Relaxed point defects in Hf4SiN3 (P63/mmc)

Each is one defect in a periodic cell, named by the atoms that it adds and removes. Nearby atoms may have rearranged, and its site needn't be the most stable one. Unless it was free, the lattice is the bulk crystal's, which may come from another functional.

O in place of one N atom (Hf56N41OSi14), relaxed in r2SCAN:
112
Lattice="-8.0049 -2.773 0 6.4039 -5.546 0 0 0 23.7538" pbc="T T T"
N -3.192 -5.574 0.001
N -0.019 -5.568 -0.001
N 3.231 -5.552 -0.001
N -4.832 -2.767 0.001
N -1.582 -2.751 0.001
N 1.591 -2.745 -0.001
O 0 0 0
Hf 1.592 -6.467 1.329
Hf -3.202 -3.697 1.309
Hf 0.007 -3.691 1.329
Hf 3.204 -3.706 1.329
Hf -1.595 -6.402 1.385
Hf -6.348 -3.737 1.385
Hf -1.663 -0.953 1.385
N -0.012 -7.404 2.574
N -4.796 -4.624 2.601
N -1.603 -4.615 2.601
N 1.601 -4.622 2.596
N 4.817 -4.627 2.574
N -3.207 -1.854 2.601
N -0.003 -1.833 2.574
Hf 0.006 -5.552 3.9
Hf -3.221 -5.546 3.894
Hf 3.204 -5.538 3.9
Hf -4.794 -2.757 3.894
Hf -1.592 -2.789 3.894
Hf 1.593 -2.775 3.9
Hf 0 0 3.898
Si -1.599 -6.463 5.939
Si 1.606 -6.467 5.942
Si -6.399 -3.703 5.939
Si -3.202 -3.697 5.942
Si 0 -3.703 5.942
Si 3.197 -3.694 5.942
Si -1.609 -0.926 5.939
Hf -3.203 -5.547 7.985
Hf 0.001 -5.547 7.987
Hf 3.203 -5.544 7.987
Hf -4.803 -2.772 7.985
Hf -1.6 -2.773 7.985
Hf 1.599 -2.773 7.987
Hf 0 0 7.981
N 0 -7.395 9.289
N -4.803 -4.622 9.29
N -1.601 -4.622 9.29
N 1.601 -4.622 9.29
N 4.803 -4.622 9.289
N -3.202 -1.848 9.29
N 0 -1.848 9.289
Hf -1.602 -6.471 10.536
Hf 1.6 -6.471 10.537
Hf -6.404 -3.696 10.536
Hf -3.202 -3.697 10.536
Hf 0 -3.697 10.537
Hf 3.202 -3.698 10.537
Hf -1.6 -0.924 10.536
N -3.202 -5.546 11.876
N 0 -5.546 11.877
N 3.202 -5.546 11.877
N -4.803 -2.773 11.876
N -1.601 -2.773 11.876
N 1.601 -2.773 11.877
N 0 0 11.877
Hf -0.001 -7.395 13.218
Hf -4.803 -4.621 13.216
Hf -1.601 -4.622 13.216
Hf 1.601 -4.622 13.218
Hf 4.803 -4.623 13.218
Hf -3.201 -1.848 13.216
Hf 0.001 -1.848 13.218
N -1.601 -6.471 14.465
N 1.601 -6.471 14.464
N -6.404 -3.697 14.465
N -3.202 -3.697 14.463
N 0 -3.697 14.464
N 3.202 -3.697 14.464
N -1.601 -0.924 14.465
Hf -3.2 -5.546 15.767
Hf -0.001 -5.546 15.769
Hf 3.202 -5.547 15.769
Hf -4.804 -2.775 15.767
Hf -1.602 -2.772 15.767
Hf 1.602 -2.772 15.769
Hf 0 0 15.773
Si 0.008 -7.393 17.815
Si -4.798 -4.625 17.812
Si -1.601 -4.616 17.812
Si 1.601 -4.622 17.812
Si 4.798 -4.616 17.815
Si -3.207 -1.852 17.812
Si -0.002 -1.856 17.815
Hf 3.193 -5.562 19.86
Hf -3.194 -5.544 19.854
Hf -0.009 -5.53 19.86
Hf -4.805 -2.781 19.854
Hf -1.607 -2.767 19.854
Hf 1.62 -2.773 19.86
Hf 0 0 19.856
N -1.598 -6.486 21.18
N 1.606 -6.465 21.152
N -6.418 -3.692 21.18
N -3.202 -3.697 21.157
N 0.002 -3.704 21.152
N 3.195 -3.695 21.152
N -1.589 -0.914 21.18
Hf 0.062 -7.366 22.369
Hf -4.804 -4.612 22.424
Hf -1.608 -4.628 22.424
Hf 1.601 -4.622 22.444
Hf 4.747 -4.582 22.369
Hf -3.193 -1.852 22.424
Hf -0.006 -1.917 22.369
